Relaxed structures from a DFT study of vtms adsorbed on Cu(111)

They can include metastable forms and reference structures, such as a clean host or a free molecule. Learned potentials proposed many of the starting structures, and made any amorphous part.

A slab (C5Cu64H12Si), relaxed in rev-vdW-DF2 with the first 32 atoms held:
82
Lattice="10.2041 0 0 -5.102 8.837 0 0 0 25" pbc="T T F"
Cu 1.276 0.736 6
Cu 3.826 0.736 6
Cu 6.378 0.736 6
Cu 8.929 0.736 6
Cu 0 2.946 6
Cu 2.551 2.946 6
Cu 5.102 2.946 6
Cu 7.653 2.946 6
Cu -1.276 5.155 6
Cu 1.275 5.155 6
Cu 3.826 5.155 6
Cu 6.378 5.155 6
Cu -2.551 7.364 6
Cu 0 7.364 6
Cu 2.551 7.364 6
Cu 5.102 7.364 6
Cu 0 0 8.083
Cu 2.551 0 8.083
Cu 5.102 0 8.083
Cu 7.653 0 8.083
Cu -1.276 2.209 8.083
Cu 1.275 2.209 8.083
Cu 3.826 2.209 8.083
Cu 6.378 2.209 8.083
Cu -2.551 4.418 8.083
Cu 0 4.418 8.083
Cu 2.551 4.418 8.083
Cu 5.102 4.418 8.083
Cu -3.827 6.628 8.083
Cu -1.276 6.628 8.083
Cu 1.276 6.628 8.083
Cu 3.826 6.628 8.083
Cu 2.52 1.496 10.139
Cu 5.068 1.495 10.145
Cu 7.622 1.494 10.145
Cu 3.788 3.703 10.143
Cu 6.343 3.703 10.142
Cu -2.588 5.908 10.14
Cu -0.034 5.909 10.143
Cu 2.516 5.909 10.139
Cu 5.065 5.909 10.14
Cu -3.863 8.116 10.134
Cu -1.312 8.12 10.146
Cu 1.241 8.12 10.144
Cu 3.795 8.125 10.144
Cu -0.035 1.513 10.177
Cu -1.287 3.687 10.19
Cu 1.214 3.686 10.193
Cu 1.268 0.73 12.162
Cu 3.792 0.76 12.211
Cu 6.324 0.759 12.203
Cu 8.877 0.752 12.186
Cu 2.517 2.968 12.198
Cu 5.055 2.971 12.211
Cu 7.585 2.976 12.188
Cu -1.328 5.208 12.187
Cu 1.231 5.185 12.189
Cu 3.79 5.18 12.197
Cu 6.33 5.182 12.205
Cu -2.593 7.388 12.208
Cu -0.04 7.396 12.201
Cu 2.508 7.391 12.196
Cu 5.061 7.386 12.2
Cu -0.043 2.979 12.475
H 9.241 1.106 14.357
C -0.873 2.202 14.412
H 1.227 2.132 14.633
H 8.397 2.729 14.632
C 0.358 2.81 14.639
H 2.107 5.879 14.569
H -1.022 5.952 14.652
H 2.994 4.572 15.385
C 2.137 5.258 15.481
C -0.957 5.455 15.636
Si 0.534 4.325 15.756
H -1.905 4.92 15.805
H 2.332 5.93 16.333
H -0.883 6.248 16.398
C 0.591 3.56 17.481
H 1.433 2.857 17.58
H -0.335 3.008 17.702
H 0.715 4.342 18.246

A slab (C5Cu64H12Si), relaxed in rev-vdW-DF2 with the first 32 atoms held:
82
Lattice="10.2041 0 0 -5.102 8.837 0 0 0 25" pbc="T T F"
Cu 1.276 0.736 6
Cu 3.826 0.736 6
Cu 6.378 0.736 6
Cu 8.929 0.736 6
Cu 0 2.946 6
Cu 2.551 2.946 6
Cu 5.102 2.946 6
Cu 7.653 2.946 6
Cu -1.276 5.155 6
Cu 1.275 5.155 6
Cu 3.826 5.155 6
Cu 6.378 5.155 6
Cu -2.551 7.364 6
Cu 0 7.364 6
Cu 2.551 7.364 6
Cu 5.102 7.364 6
Cu 0 0 8.083
Cu 2.551 0 8.083
Cu 5.102 0 8.083
Cu 7.653 0 8.083
Cu -1.276 2.209 8.083
Cu 1.275 2.209 8.083
Cu 3.826 2.209 8.083
Cu 6.378 2.209 8.083
Cu -2.551 4.418 8.083
Cu 0 4.418 8.083
Cu 2.551 4.418 8.083
Cu 5.102 4.418 8.083
Cu -3.827 6.628 8.083
Cu -1.276 6.628 8.083
Cu 1.276 6.628 8.083
Cu 3.826 6.628 8.083
Cu 2.515 1.495 10.143
Cu 5.068 1.497 10.145
Cu 7.615 1.496 10.139
Cu 3.792 3.704 10.141
Cu 6.346 3.704 10.141
Cu -2.585 5.908 10.138
Cu -0.035 5.911 10.142
Cu 2.519 5.91 10.142
Cu 5.068 5.91 10.14
Cu -3.865 8.126 10.143
Cu -1.311 8.121 10.141
Cu 1.241 8.122 10.147
Cu 3.794 8.116 10.135
Cu -0.038 1.514 10.177
Cu -1.285 3.686 10.195
Cu 1.218 3.69 10.187
Cu 8.849 0.733 12.16
Cu 1.237 0.754 12.187
Cu 3.791 0.759 12.201
Cu 6.324 0.762 12.215
Cu 2.533 2.979 12.185
Cu 5.061 2.973 12.211
Cu 7.594 2.967 12.199
Cu -1.319 5.189 12.193
Cu 1.24 5.209 12.186
Cu 3.787 5.183 12.207
Cu 6.328 5.181 12.196
Cu -2.596 7.393 12.193
Cu -0.048 7.399 12.2
Cu 2.506 7.39 12.209
Cu 5.055 7.386 12.199
Cu -0.041 2.985 12.471
H 0.76 1.083 14.361
C 0.74 2.182 14.415
H 8.843 2.249 14.636
H 1.706 2.651 14.632
C -0.449 2.868 14.641
H 1.126 5.923 14.642
H -2 6.044 14.579
H 7.242 4.802 15.411
C -2.06 5.43 15.493
C 1.042 5.424 15.624
Si -0.52 4.394 15.756
H 1.954 4.827 15.776
H -2.2 6.116 16.344
H 1.03 6.215 16.392
C -0.613 3.636 17.483
H -1.5 2.994 17.591
H 0.276 3.023 17.695
H -0.675 4.426 18.247

A slab (C5Cu64H12Si), relaxed in rev-vdW-DF2 with the first 32 atoms held:
82
Lattice="10.2041 0 0 -5.102 8.837 0 0 0 25" pbc="T T F"
Cu 1.276 0.736 6
Cu 3.826 0.736 6
Cu 6.378 0.736 6
Cu 8.929 0.736 6
Cu 0 2.946 6
Cu 2.551 2.946 6
Cu 5.102 2.946 6
Cu 7.653 2.946 6
Cu -1.276 5.155 6
Cu 1.275 5.155 6
Cu 3.826 5.155 6
Cu 6.378 5.155 6
Cu -2.551 7.364 6
Cu 0 7.364 6
Cu 2.551 7.364 6
Cu 5.102 7.364 6
Cu 0 0 8.083
Cu 2.551 0 8.083
Cu 5.102 0 8.083
Cu 7.653 0 8.083
Cu -1.276 2.209 8.083
Cu 1.275 2.209 8.083
Cu 3.826 2.209 8.083
Cu 6.378 2.209 8.083
Cu -2.551 4.418 8.083
Cu 0 4.418 8.083
Cu 2.551 4.418 8.083
Cu 5.102 4.418 8.083
Cu -3.827 6.628 8.083
Cu -1.276 6.628 8.083
Cu 1.276 6.628 8.083
Cu 3.826 6.628 8.083
Cu -0.029 1.494 10.138
Cu 2.519 1.493 10.144
Cu 5.069 1.492 10.143
Cu 7.62 1.49 10.144
Cu -1.31 3.698 10.136
Cu 3.792 3.702 10.143
Cu 6.343 3.7 10.147
Cu -2.58 5.91 10.145
Cu 5.067 5.913 10.142
Cu -3.858 8.123 10.135
Cu 3.797 8.121 10.134
Cu 1.235 3.729 10.178
Cu -0.03 5.92 10.176
Cu 2.493 5.904 10.175
Cu -1.291 8.106 10.166
Cu 1.231 8.111 10.158
Cu 1.236 0.759 12.2
Cu 3.787 0.763 12.2
Cu 6.339 0.771 12.198
Cu 8.893 0.764 12.207
Cu -0.051 2.95 12.188
Cu 2.51 2.972 12.193
Cu 5.056 2.971 12.21
Cu 7.598 2.957 12.213
Cu -1.355 5.139 12.176
Cu 3.788 5.176 12.19
Cu 6.327 5.175 12.212
Cu -2.612 7.387 12.181
Cu 2.552 7.41 12.168
Cu 5.07 7.392 12.202
Cu -0.019 7.396 12.313
Cu 1.204 5.197 12.382
C 0.299 5.854 14.325
H -0.639 5.267 14.372
C 0.066 7.259 14.396
H 2.497 2.991 14.615
H -0.938 7.63 14.631
H 3.87 5.686 14.671
H 0.879 7.923 14.711
H 0.841 2.77 15.229
C 1.798 3.283 15.418
H 3.122 7.126 15.396
Si 1.582 5.142 15.548
C 3.232 6.035 15.501
H 2.206 2.897 16.367
H 3.776 5.843 16.44
C 0.755 5.499 17.209
H -0.242 5.035 17.267
H 0.631 6.582 17.362
H 1.362 5.101 18.037

A slab (C5Cu64H12Si), relaxed in rev-vdW-DF2 with the first 32 atoms held:
82
Lattice="10.2041 0 0 -5.102 8.837 0 0 0 25" pbc="T T F"
Cu 1.276 0.736 6
Cu 3.826 0.736 6
Cu 6.378 0.736 6
Cu 8.929 0.736 6
Cu 0 2.946 6
Cu 2.551 2.946 6
Cu 5.102 2.946 6
Cu 7.653 2.946 6
Cu -1.276 5.155 6
Cu 1.275 5.155 6
Cu 3.826 5.155 6
Cu 6.378 5.155 6
Cu -2.551 7.364 6
Cu 0 7.364 6
Cu 2.551 7.364 6
Cu 5.102 7.364 6
Cu 0 0 8.083
Cu 2.551 0 8.083
Cu 5.102 0 8.083
Cu 7.653 0 8.083
Cu -1.276 2.209 8.083
Cu 1.275 2.209 8.083
Cu 3.826 2.209 8.083
Cu 6.378 2.209 8.083
Cu -2.551 4.418 8.083
Cu 0 4.418 8.083
Cu 2.551 4.418 8.083
Cu 5.102 4.418 8.083
Cu -3.827 6.628 8.083
Cu -1.276 6.628 8.083
Cu 1.276 6.628 8.083
Cu 3.826 6.628 8.083
Cu -0.039 1.498 10.143
Cu 2.515 1.492 10.142
Cu 5.068 1.494 10.147
Cu 7.62 1.488 10.135
Cu 1.239 3.704 10.143
Cu 3.792 3.706 10.145
Cu 6.339 3.705 10.139
Cu 2.516 5.913 10.141
Cu 5.07 5.913 10.141
Cu -3.861 8.117 10.139
Cu -1.311 8.12 10.142
Cu 1.244 8.119 10.142
Cu 3.792 8.119 10.14
Cu -1.313 3.723 10.177
Cu -2.561 5.894 10.195
Cu -0.057 5.899 10.187
Cu 1.23 0.765 12.193
Cu 3.779 0.77 12.201
Cu 6.331 0.761 12.209
Cu 8.881 0.757 12.199
Cu 7.572 2.941 12.159
Cu -0.039 2.963 12.187
Cu 2.515 2.968 12.201
Cu 5.048 2.971 12.215
Cu 1.257 5.187 12.185
Cu 3.785 5.181 12.211
Cu 6.317 5.176 12.198
Cu -2.595 7.397 12.193
Cu -0.036 7.417 12.186
Cu 2.511 7.391 12.207
Cu 5.053 7.389 12.196
Cu -1.317 5.193 12.47
H -0.538 3.28 14.36
C -0.549 4.38 14.415
H 7.555 4.465 14.632
H 0.42 4.839 14.635
C -1.733 5.075 14.639
H -3.238 8.275 14.574
H -0.112 8.101 14.65
H 5.98 7.048 15.402
C -3.312 7.661 15.488
C -0.212 7.607 15.633
Si -1.79 6.601 15.756
H 0.691 6.997 15.794
H -3.443 8.349 16.339
H -0.217 8.401 16.398
C -1.905 5.84 17.481
H -2.804 5.213 17.582
H -1.029 5.212 17.697
H -1.958 6.63 18.247

A slab (C5Cu64H12Si), relaxed in rev-vdW-DF2 with the first 32 atoms held:
82
Lattice="10.2041 0 0 -5.102 8.837 0 0 0 25" pbc="T T F"
Cu 1.276 0.736 6
Cu 3.826 0.736 6
Cu 6.378 0.736 6
Cu 8.929 0.736 6
Cu 0 2.946 6
Cu 2.551 2.946 6
Cu 5.102 2.946 6
Cu 7.653 2.946 6
Cu -1.276 5.155 6
Cu 1.275 5.155 6
Cu 3.826 5.155 6
Cu 6.378 5.155 6
Cu -2.551 7.364 6
Cu 0 7.364 6
Cu 2.551 7.364 6
Cu 5.102 7.364 6
Cu 0 0 8.083
Cu 2.551 0 8.083
Cu 5.102 0 8.083
Cu 7.653 0 8.083
Cu -1.276 2.209 8.083
Cu 1.275 2.209 8.083
Cu 3.826 2.209 8.083
Cu 6.378 2.209 8.083
Cu -2.551 4.418 8.083
Cu 0 4.418 8.083
Cu 2.551 4.418 8.083
Cu 5.102 4.418 8.083
Cu -3.827 6.628 8.083
Cu -1.276 6.628 8.083
Cu 1.276 6.628 8.083
Cu 3.826 6.628 8.083
Cu -0.036 1.491 10.146
Cu 2.516 1.491 10.147
Cu 5.07 1.486 10.134
Cu 7.617 1.495 10.145
Cu -1.311 3.702 10.142
Cu 1.241 3.703 10.143
Cu 3.794 3.704 10.143
Cu -0.039 5.911 10.139
Cu 2.521 5.914 10.141
Cu -3.86 8.121 10.144
Cu -1.308 8.12 10.138
Cu 1.241 8.121 10.139
Cu 3.792 8.12 10.141
Cu 6.34 3.726 10.181
Cu -2.613 5.901 10.19
Cu 5.089 5.901 10.185
Cu 1.231 0.771 12.212
Cu 3.784 0.761 12.209
Cu 6.336 0.757 12.207
Cu 8.883 0.767 12.212
Cu 5.043 2.932 12.164
Cu -0.039 2.967 12.197
Cu 2.502 2.968 12.207
Cu 7.617 2.965 12.197
Cu -1.314 5.178 12.19
Cu 1.231 5.183 12.195
Cu 3.766 5.176 12.185
Cu -2.582 7.416 12.185
Cu -0.039 7.39 12.197
Cu 2.502 7.397 12.197
Cu 5.058 7.42 12.186
Cu 6.337 5.191 12.471
H 4.268 5.07 14.354
C 5.269 5.524 14.412
H 6.228 3.655 14.629
H -0.274 4.674 14.59
C 6.398 4.744 14.639
H 5.274 6.597 14.631
H -1.699 7.461 14.652
H -1.005 3.278 15.412
C -0.811 4.359 15.501
C -2.119 7.173 15.631
Si -2.397 5.323 15.759
H -3.045 7.749 15.782
H -0.133 4.514 16.356
H -1.399 7.494 16.402
C 7.15 4.917 17.482
H 6.937 3.842 17.586
H 6.22 5.466 17.691
H -2.314 5.189 18.251
